Relaxed surfaces of Lu2ScNiC4 (Immm)

Miller indices refer to the conventional cell with roughly a = 3.5 Å, b = 4.5 Å, c = 12.3 Å. A slab's termination, or an adsorbate's site, needn't be the most stable one. Unless it was free, the lattice is the bulk crystal's, which may come from another functional.

A (112) slab (16 C, 8 Lu, 4 Ni and 4 Sc atoms), relaxed in RPBE:
32
Lattice="5.7477 0 0 -0.6639 6.798 0 0 0 25.0263" pbc="T T F"
C 4.991 1.416 8.029
Lu 2.757 1.976 8.326
C 0.48 0.976 8.404
Sc 3.78 6.131 8.746
Ni 0.994 6.116 8.847
Lu -0.089 3.503 9.031
C 2.135 4.407 8.953
C 3.356 4.013 9.585
C 3.018 0.466 10.162
Lu 0.627 0.903 10.899
C 4.03 0.024 11.077
Ni 4.663 5.088 11.186
Sc 1.754 5.045 11.301
C 0.066 3.272 11.45
Lu 3.508 2.416 11.557
C 1.192 2.898 12.302
C 0.136 6.098 12.724
Lu 3.568 6.58 13.469
C 1.261 5.724 13.576
Sc 5.321 3.951 13.726
Ni 2.413 3.908 13.84
C 3.709 2.174 13.95
Lu 1.365 1.295 14.128
C 4.722 1.732 14.864
C 3.719 4.983 15.441
Lu 1.417 5.492 15.995
C 4.941 4.589 16.073
Ni 0.334 2.88 16.18
Sc 3.296 2.864 16.281
C 1.512 1.222 16.622
Lu 4.982 0.222 16.7
C 2.748 0.782 16.997

A (112) slab with O added as an adsorbate (32 C, 16 Lu, 8 Ni, 1 O and 8 Sc atoms), relaxed in RPBE with the first 32 atoms held:
65
Lattice="5.0838 6.798 0 -6.4116 6.798 0 0 0 25.0263" pbc="T T F"
C -0.757 1.416 6.779
C -1.421 8.214 6.779
Lu -3.654 8.774 7.076
Lu 2.093 8.774 7.076
C 0.48 0.976 7.154
C -0.184 7.774 7.154
Sc -1.968 6.131 7.496
Sc 3.78 6.131 7.496
Ni -4.754 6.116 7.597
Ni 0.994 6.116 7.597
C -3.613 4.407 7.703
C 2.135 4.407 7.703
Lu -0.089 3.503 7.781
Lu -0.753 10.301 7.781
C -2.391 4.013 8.335
C -3.055 10.811 8.335
C -3.394 7.264 8.912
C 2.354 7.264 8.912
Lu 0.627 0.903 9.649
Lu -0.037 7.701 9.649
C -2.381 6.822 9.827
C 3.366 6.822 9.827
Ni -1.085 5.088 9.936
Ni -1.749 11.886 9.936
Sc -3.993 5.045 10.051
Sc 1.754 5.045 10.051
C 0.066 3.272 10.2
C -0.598 10.07 10.2
Lu -2.24 2.416 10.307
Lu -2.904 9.214 10.307
C 1.192 2.898 11.052
C 0.528 9.696 11.052
C -5.623 6.124 11.455
C 0.153 6.087 11.468
C -4.518 5.748 12.323
C 1.277 5.691 12.289
Lu -2.16 6.559 12.281
Lu 3.557 6.615 12.265
Sc -1.106 10.755 12.439
Sc -0.436 3.925 12.452
Ni 2.454 3.9 12.597
Ni -3.431 3.967 12.589
C 2.962 9.015 12.744
Lu -5 8.12 12.811
C -2.718 8.973 12.751
Lu 0.708 8.057 12.911
C -1.008 1.837 13.56
C -1.677 8.595 13.638
C -2.711 11.715 13.92
C -2.372 5.097 14.306
C -1.007 5.044 14.479
C -1.555 11.378 14.678
Lu 1.201 5.125 14.759
Lu -4.507 5.589 14.8
Ni -0.471 9.748 14.92
Sc -2.408 2.937 14.971
Ni 0.089 1.741 15.052
Sc -3.186 9.797 15.358
Lu -1.388 7.116 15.523
C 1.474 7.405 15.483
C 0.728 8.498 15.483
C -4.81 7.956 15.835
Lu 3.714 6.294 15.909
C -3.587 7.536 16.045
O 2.527 4.578 16.436

A (112) slab (32 C, 16 Lu, 8 Ni and 8 Sc atoms), relaxed in RPBE with the first 32 atoms held:
64
Lattice="5.0838 6.798 0 -6.4116 6.798 0 0 0 25.0263" pbc="T T F"
C -0.757 1.416 6.779
C -1.421 8.214 6.779
Lu -3.654 8.774 7.076
Lu 2.093 8.774 7.076
C 0.48 0.976 7.154
C -0.184 7.774 7.154
Sc -1.968 6.131 7.496
Sc 3.78 6.131 7.496
Ni -4.754 6.116 7.597
Ni 0.994 6.116 7.597
C -3.613 4.407 7.703
C 2.135 4.407 7.703
Lu -0.089 3.503 7.781
Lu -0.753 10.301 7.781
C -2.391 4.013 8.335
C -3.055 10.811 8.335
C -3.394 7.264 8.912
C 2.354 7.264 8.912
Lu 0.627 0.903 9.649
Lu -0.037 7.701 9.649
C -2.381 6.822 9.827
C 3.366 6.822 9.827
Ni -1.085 5.088 9.936
Ni -1.749 11.886 9.936
Sc -3.993 5.045 10.051
Sc 1.754 5.045 10.051
C 0.066 3.272 10.2
C -0.598 10.07 10.2
Lu -2.24 2.416 10.307
Lu -2.904 9.214 10.307
C 1.192 2.898 11.052
C 0.528 9.696 11.052
C -5.61 6.108 11.467
C 0.132 6.09 11.465
Lu -2.188 6.577 12.217
Lu 3.567 6.587 12.228
C -4.492 5.723 12.324
C 1.252 5.703 12.328
Sc -0.436 3.937 12.472
Sc -1.103 10.753 12.476
Ni -3.336 3.898 12.574
Ni 2.419 3.921 12.556
C -2.717 8.976 12.701
C 3.031 8.964 12.707
Lu -5.037 8.101 12.891
Lu 0.688 8.077 12.872
C -1.009 1.745 13.616
C -1.693 8.533 13.615
C -2.062 4.957 14.179
C 3.658 4.991 14.206
Lu -4.345 5.383 14.71
Lu 1.378 5.476 14.74
C -1.468 11.432 14.773
C -0.865 4.564 14.857
Ni -0.361 9.628 14.945
Sc -2.504 2.825 15.033
Ni 0.236 2.869 14.972
Sc -3.078 9.71 15
Lu -1.493 6.992 15.426
C 0.802 7.95 15.365
Lu 4.27 6.996 15.477
C -4.955 8.352 15.511
C 2.061 7.543 15.734
C -3.882 7.573 15.668
